Relaxed crystal structures

K4ZnAs2 (R-3m), relaxed in r2SCANh:
{"group": "R-3m", "cell": {"a": 5.737, "c": 26.844}, "sites": [["K", "6c", 0, 0, 0.2085], ["K", "6c", 0, 0, 0.3839], ["Zn", "3a", 0, 0, 0], ["As", "6c", 0, 0, 0.0851]]}

CaPb3Te4 (Cmmm), relaxed in r2SCAN:
{"group": "Cmmm", "cell": {"a": 9.213, "b": 13.016, "c": 4.596}, "sites": [["Ca", "2a", 0, 0, 0], ["Pb", "2b", 0.5, 0, 0], ["Pb", "4f", 0.25, 0.25, 0.5], ["Te", "4h", 0.2446, 0, 0.5], ["Te", "4i", 0, 0.2471, 0]]}

CaPb3Te4 (R-3m), relaxed in r2SCAN:
{"group": "R-3m", "cell": {"a": 4.597, "c": 45.184}, "sites": [["Ca", "3a", 0, 0, 0], ["Pb", "3b", 0, 0, 0.5], ["Pb", "6c", 0, 0, 0.2506], ["Te", "6c", 0, 0, 0.1247], ["Te", "6c", 0, 0, 0.3733]]}
